Relaxed crystal structures

BaMo2O4 (Pnma), relaxed in r2SCAN+U:
{"group": "Pnma", "cell": {"a": 10.013, "b": 3.264, "c": 11.598}, "sites": [["Ba", "4c", 0.757, 0.25, 0.6565], ["Mo", "4c", 0.4189, 0.25, 0.1028], ["Mo", "4c", 0.4365, 0.25, 0.611], ["O", "4c", 0.2032, 0.25, 0.1494], ["O", "4c", 0.1099, 0.25, 0.4823], ["O", "4c", 0.5227, 0.25, 0.7852], ["O", "4c", 0.4283, 0.25, 0.4273]]}

DyMoO3 (Pnma), relaxed in r2SCAN+U:
{"group": "Pbnm", "cell": {"a": 5.418, "b": 5.802, "c": 7.839}, "sites": [["Dy", "4c", 0.9782, 0.069, 0.25], ["Mo", "4b", 0.5, 0, 0], ["O", "4c", 0.1381, 0.4357, 0.25], ["O", "8d", 0.6834, 0.3087, 0.067]]}

ThMo2O6 (Pnma), relaxed in r2SCAN+U:
{"group": "Pnma", "cell": {"a": 11.396, "b": 7.582, "c": 5.369}, "sites": [["Th", "4c", 0.4504, 0.25, 0.0424], ["Mo", "8d", 0.3609, 0.5031, 0.5594], ["O", "8d", 0.2934, 0.4374, 0.8781], ["O", "8d", 0.5269, 0.4569, 0.7438], ["O", "4c", 0.6099, 0.25, 0.3324], ["O", "4c", 0.3548, 0.25, 0.426]]}

La3Mo4O12 (P1), relaxed in r2SCAN+U:
{"group": "P1", "cell": {"a": 5.654, "b": 5.684, "c": 7.993, "alpha": 89.93, "beta": 90.28, "gamma": 90.99}, "sites": [["La", "1a", 0.993, 0.035, 0.25], ["La", "1a", 0.5065, 0.5444, 0.2486], ["La", "1a", 0.0009, 0.9656, 0.7455], ["Mo", "1a", 0.4922, 0.0141, -0.007], ["Mo", "1a", -0.0002, 0.5029, -0.0064], ["Mo", "1a", 0.4921, 0.0056, 0.5064], ["Mo", "1a", -0.0068, 0.4998, 0.5062], ["O", "1a", 0.0811, 0.4847, 0.2529], ["O", "1a", 0.9284, 0.5365, 0.7414], ["O", "1a", 0.4217, 0.9951, 0.2524], ["O", "1a", 0.581, 0.0135, 0.7404], ["O", "1a", 0.7237, 0.292, 0.059], ["O", "1a", 0.2524, 0.7339, 0.9692], ["O", "1a", 0.7771, 0.7816, 0.0465], ["O", "1a", 0.181, 0.2111, 0.9668], ["O", "1a", 0.7166, 0.2846, 0.4422], ["O", "1a", 0.2742, 0.7252, 0.5186], ["O", "1a", 0.7804, 0.7908, 0.4498], ["O", "1a", 0.1817, 0.193, 0.53]]}

HfMo2O5 (Cmcm), relaxed in r2SCAN+U:
{"group": "Cmcm", "cell": {"a": 4.141, "b": 10.117, "c": 10.42}, "sites": [["Hf", "4c", 0, 0.1966, 0.25], ["Mo", "8f", 0, 0.1429, 0.5578], ["O", "4c", 0, 0.7541, 0.25], ["O", "8f", 0, 0.052, 0.1217], ["O", "8f", 0, 0.3158, 0.0727]]}

SmMoO3 (Pnma), relaxed in r2SCAN:
{"group": "Pbnm", "cell": {"a": 5.444, "b": 5.876, "c": 7.872}, "sites": [["Sm", "4c", 0.9789, 0.0701, 0.25], ["Mo", "4b", 0.5, 0, 0], ["O", "4c", 0.1214, 0.4495, 0.25], ["O", "8d", 0.6877, 0.303, 0.0577]]}

SmMoO3 (Cmcm), relaxed in r2SCAN+U:
{"group": "Cmcm", "cell": {"a": 3.22, "b": 10.327, "c": 7.506}, "sites": [["Sm", "4c", 0, 0.2521, 0.25], ["Mo", "4a", 0, 0, 0], ["O", "4c", 0, 0.9107, 0.25], ["O", "8f", 0, 0.637, 0.4434]]}

SmMoO3 (R-3), relaxed in r2SCAN+U:
{"group": "R-3", "cell": {"a": 5.669, "c": 15.002}, "sites": [["Sm", "6c", 0, 0, 0.3666], ["Mo", "6c", 0, 0, 0.1552], ["O", "18f", 0.3024, 0.0194, 0.2455]]}
